Relaxed structures from a DFT study of the step SiH2Cl2(g) → SiH2Cl* + Cl* (at an adatom and the nearest rest atom (bare Si and bare Si)) on clean Si(111)-2×2 with adatoms

They can include metastable forms, forms that only their symmetry keeps from distorting, and reference structures, such as a clean host or a free molecule. Many lattices were held, and may come from another functional. Learned potentials proposed many of the starting structures, and made any amorphous part.

A slab (2 Cl, 14 H and 100 Si atoms), relaxed in r2SCAN+rVV10 with the first 36 atoms held:
116
Lattice="13.3149 0 0 6.6575 11.5311 0 0 0 25" pbc="T T F"
H 0 0 4.75
H 6.657 0 4.75
H 3.329 1.922 4.75
H 9.986 1.922 4.75
H 6.658 3.844 4.75
H 13.315 3.844 4.75
H 3.329 5.766 4.75
H 9.986 5.766 4.75
H 6.657 7.687 4.75
H 13.315 7.687 4.75
H 9.986 9.609 4.75
H 16.644 9.609 4.75
Si 0 0 6.24
Si 6.657 0 6.24
Si 3.329 1.922 6.24
Si 9.986 1.922 6.24
Si 6.658 3.844 6.24
Si 13.315 3.844 6.24
Si 3.329 5.766 6.24
Si 9.986 5.766 6.24
Si 6.657 7.687 6.24
Si 13.315 7.687 6.24
Si 9.986 9.609 6.24
Si 16.644 9.609 6.24
Si 2.219 0 7.025
Si 8.877 0 7.025
Si 5.548 1.922 7.025
Si 12.205 1.922 7.025
Si 2.219 3.844 7.025
Si 8.877 3.844 7.025
Si 5.548 5.766 7.025
Si 12.205 5.766 7.025
Si 8.877 7.687 7.025
Si 15.534 7.687 7.025
Si 5.548 9.609 7.025
Si 12.205 9.609 7.025
Si 5.544 1.922 9.333
Si 12.207 5.769 9.335
Si 5.549 9.606 9.335
Si 2.212 0.006 9.388
Si 12.208 1.922 9.386
Si 15.527 3.838 9.388
Si 8.876 3.85 9.385
Si 5.555 5.768 9.387
Si 8.874 7.685 9.388
Si 15.531 7.69 9.388
Si 12.212 9.607 9.387
Si 15.534 11.525 9.385
Si 4.449 0.019 10.139
Si 7.736 1.922 10.128
Si 4.449 3.825 10.138
Si 11.114 3.874 10.14
Si 4.45 7.709 10.149
Si 11.108 7.666 10.149
Si 17.771 11.501 10.14
Si 14.42 1.922 10.205
Si 7.769 5.767 10.202
Si 14.399 5.765 10.151
Si 7.741 9.61 10.151
Si 14.427 9.608 10.202
Si 4.476 0.056 12.492
Si 7.712 1.922 12.468
Si 4.477 3.788 12.492
Si 11.131 3.905 12.483
Si 14.342 5.758 12.508
Si 11.13 7.614 12.505
Si 17.787 7.761 12.505
Si 7.685 9.618 12.509
Si 17.788 11.469 12.483
Si 14.404 1.923 12.58
Si 7.777 5.778 12.576
Si 14.434 9.597 12.575
Si 9.994 1.922 12.921
Si 16.64 5.771 12.929
Si 9.983 9.603 12.929
Si 13.307 0.01 13.423
Si 3.312 1.922 13.362
Si 13.307 3.834 13.423
Si 6.674 3.853 13.364
Si 9.98 5.756 13.418
Si 6.659 7.682 13.409
Si 13.316 7.693 13.409
Si 16.638 9.619 13.418
Si 13.332 11.522 13.363
Si 9.984 1.924 15.154
Si 16.623 5.778 15.205
Si 9.965 9.604 15.205
Si 6.68 0.016 15.756
Si 3.334 1.924 15.757
Si 6.679 3.829 15.756
Si 13.201 3.942 15.831
Si 10.121 5.744 15.824
Si 13.237 7.553 15.815
Si 6.581 7.823 15.815
Si 16.778 9.635 15.824
Si 19.856 11.434 15.831
Si 15.548 3.967 16.341
Si 5.42 5.784 16.333
Si 15.585 7.611 16.325
Si 8.928 7.767 16.324
Si 12.077 9.591 16.334
Si 8.889 11.411 16.341
Si 8.998 0.163 16.387
Si 12.001 1.922 16.394
Si 8.997 3.683 16.386
Si 5.551 1.922 16.494
Si 12.197 5.764 16.928
Si 18.854 9.611 16.927
Si 16.631 5.772 17.617
Si 9.973 9.604 17.617
Si 9.974 1.924 17.792
Si 5.607 1.923 18.84
H 6.272 0.705 19.364
H 6.292 3.13 19.362
Cl 3.675 1.94 19.58
Cl 9.905 1.927 19.863

A slab (2 Cl, 14 H and 100 Si atoms), relaxed in rev-vdW-DF2 with the first 36 atoms held:
116
Lattice="13.3149 0 0 6.6575 11.5311 0 0 0 25" pbc="T T F"
H 0 0 4.75
H 6.657 0 4.75
H 3.329 1.922 4.75
H 9.986 1.922 4.75
H 6.658 3.844 4.75
H 13.315 3.844 4.75
H 3.329 5.766 4.75
H 9.986 5.766 4.75
H 6.657 7.687 4.75
H 13.315 7.687 4.75
H 9.986 9.609 4.75
H 16.644 9.609 4.75
Si 0 0 6.24
Si 6.657 0 6.24
Si 3.329 1.922 6.24
Si 9.986 1.922 6.24
Si 6.658 3.844 6.24
Si 13.315 3.844 6.24
Si 3.329 5.766 6.24
Si 9.986 5.766 6.24
Si 6.657 7.687 6.24
Si 13.315 7.687 6.24
Si 9.986 9.609 6.24
Si 16.644 9.609 6.24
Si 2.219 0 7.025
Si 8.877 0 7.025
Si 5.548 1.922 7.025
Si 12.205 1.922 7.025
Si 2.219 3.844 7.025
Si 8.877 3.844 7.025
Si 5.548 5.766 7.025
Si 12.205 5.766 7.025
Si 8.877 7.687 7.025
Si 15.534 7.687 7.025
Si 5.548 9.609 7.025
Si 12.205 9.609 7.025
Si 5.544 1.921 9.341
Si 12.207 5.769 9.342
Si 5.55 9.606 9.342
Si 2.213 0.006 9.398
Si 12.208 1.922 9.395
Si 15.527 3.838 9.398
Si 8.877 3.85 9.394
Si 5.556 5.769 9.397
Si 8.874 7.685 9.398
Si 15.532 7.69 9.398
Si 12.213 9.606 9.398
Si 15.535 11.524 9.395
Si 7.736 1.922 10.145
Si 4.45 0.019 10.157
Si 14.419 1.922 10.227
Si 4.449 3.824 10.156
Si 11.115 3.875 10.158
Si 7.77 5.767 10.223
Si 14.398 5.765 10.17
Si 4.451 7.71 10.168
Si 11.108 7.665 10.168
Si 7.741 9.61 10.17
Si 14.428 9.607 10.223
Si 17.772 11.5 10.158
Si 4.479 0.06 12.521
Si 7.708 1.922 12.494
Si 4.48 3.785 12.519
Si 11.133 3.91 12.509
Si 14.337 5.757 12.537
Si 11.133 7.609 12.534
Si 17.79 7.767 12.534
Si 7.679 9.618 12.538
Si 17.792 11.465 12.509
Si 14.402 1.923 12.612
Si 7.778 5.781 12.606
Si 14.436 9.596 12.606
Si 9.995 1.922 12.942
Si 16.64 5.772 12.949
Si 9.983 9.602 12.95
Si 3.31 1.923 13.4
Si 6.677 3.854 13.401
Si 13.334 11.521 13.403
Si 13.306 0.01 13.468
Si 13.306 3.835 13.467
Si 9.982 5.755 13.462
Si 6.658 7.682 13.452
Si 13.317 7.693 13.452
Si 16.64 9.621 13.463
Si 9.986 1.925 15.188
Si 16.622 5.78 15.242
Si 9.963 9.603 15.243
Si 6.683 0.013 15.802
Si 3.33 1.925 15.8
Si 6.682 3.833 15.8
Si 13.193 3.952 15.883
Si 10.132 5.744 15.876
Si 13.231 7.543 15.865
Si 6.575 7.834 15.866
Si 16.789 9.636 15.877
Si 19.849 11.426 15.884
Si 9.002 0.163 16.438
Si 12.003 1.923 16.444
Si 9.001 3.685 16.437
Si 15.545 3.969 16.389
Si 5.421 5.789 16.382
Si 15.582 7.616 16.369
Si 8.925 7.763 16.371
Si 12.078 9.588 16.382
Si 8.885 11.411 16.39
Si 5.551 1.923 16.54
Si 12.197 5.765 17.03
Si 18.854 9.611 17.03
Si 16.628 5.775 17.697
Si 9.971 9.603 17.698
Si 9.976 1.925 17.87
Si 5.601 1.924 18.894
H 6.262 0.695 19.432
H 6.282 3.143 19.431
Cl 3.642 1.94 19.62
Cl 9.905 1.926 19.963

A slab (2 Cl, 14 H and 100 Si atoms), relaxed in PBEsol with the first 36 atoms held:
116
Lattice="13.3149 0 0 6.6575 11.5311 0 0 0 25" pbc="T T F"
H 0 0 4.75
H 6.657 0 4.75
H 3.329 1.922 4.75
H 9.986 1.922 4.75
H 6.658 3.844 4.75
H 13.315 3.844 4.75
H 3.329 5.766 4.75
H 9.986 5.766 4.75
H 6.657 7.687 4.75
H 13.315 7.687 4.75
H 9.986 9.609 4.75
H 16.644 9.609 4.75
Si 0 0 6.24
Si 6.657 0 6.24
Si 3.329 1.922 6.24
Si 9.986 1.922 6.24
Si 6.658 3.844 6.24
Si 13.315 3.844 6.24
Si 3.329 5.766 6.24
Si 9.986 5.766 6.24
Si 6.657 7.687 6.24
Si 13.315 7.687 6.24
Si 9.986 9.609 6.24
Si 16.644 9.609 6.24
Si 2.219 0 7.025
Si 8.877 0 7.025
Si 5.548 1.922 7.025
Si 12.205 1.922 7.025
Si 2.219 3.844 7.025
Si 8.877 3.844 7.025
Si 5.548 5.766 7.025
Si 12.205 5.766 7.025
Si 8.877 7.687 7.025
Si 15.534 7.687 7.025
Si 5.548 9.609 7.025
Si 12.205 9.609 7.025
Si 5.544 1.921 9.331
Si 12.207 5.769 9.332
Si 5.55 9.606 9.332
Si 2.213 0.006 9.388
Si 12.208 1.922 9.386
Si 15.527 3.838 9.388
Si 8.877 3.85 9.385
Si 5.555 5.768 9.388
Si 8.874 7.685 9.389
Si 15.531 7.69 9.388
Si 12.213 9.606 9.388
Si 15.534 11.525 9.385
Si 4.449 0.02 10.139
Si 7.735 1.922 10.127
Si 4.45 3.823 10.138
Si 11.115 3.875 10.139
Si 4.45 7.71 10.149
Si 11.108 7.665 10.149
Si 17.772 11.5 10.139
Si 14.419 1.922 10.207
Si 7.769 5.767 10.204
Si 14.398 5.765 10.15
Si 7.74 9.61 10.151
Si 14.427 9.608 10.204
Si 4.481 0.064 12.494
Si 7.704 1.923 12.468
Si 4.481 3.781 12.493
Si 11.135 3.914 12.483
Si 14.333 5.757 12.509
Si 11.134 7.605 12.507
Si 17.791 7.77 12.507
Si 7.675 9.618 12.51
Si 17.792 11.462 12.483
Si 14.402 1.923 12.583
Si 7.777 5.779 12.578
Si 14.435 9.596 12.578
Si 9.995 1.922 12.884
Si 16.64 5.772 12.889
Si 9.983 9.603 12.89
Si 13.307 0.013 13.433
Si 3.308 1.923 13.37
Si 13.308 3.832 13.434
Si 6.676 3.855 13.373
Si 9.978 5.755 13.428
Si 6.659 7.68 13.418
Si 13.317 7.695 13.417
Si 16.635 9.621 13.429
Si 13.334 11.52 13.371
Si 9.984 1.926 15.126
Si 16.619 5.781 15.173
Si 9.961 9.604 15.174
Si 6.682 0.013 15.761
Si 3.328 1.926 15.761
Si 6.681 3.833 15.762
Si 13.192 3.951 15.834
Si 10.131 5.744 15.827
Si 13.231 7.544 15.816
Si 6.576 7.834 15.817
Si 16.788 9.637 15.828
Si 19.847 11.427 15.834
Si 15.544 3.976 16.326
Si 5.413 5.791 16.314
Si 15.584 7.613 16.305
Si 8.928 7.768 16.305
Si 12.071 9.587 16.315
Si 8.884 11.406 16.326
Si 9.005 0.168 16.377
Si 11.998 1.924 16.379
Si 9.004 3.682 16.376
Si 5.548 1.923 16.495
Si 12.196 5.765 16.961
Si 18.853 9.612 16.961
Si 16.628 5.778 17.608
Si 9.97 9.6 17.608
Si 9.98 1.926 17.792
Si 5.595 1.924 18.842
H 6.256 0.69 19.376
H 6.291 3.14 19.373
Cl 3.657 1.953 19.58
Cl 9.927 1.928 19.87
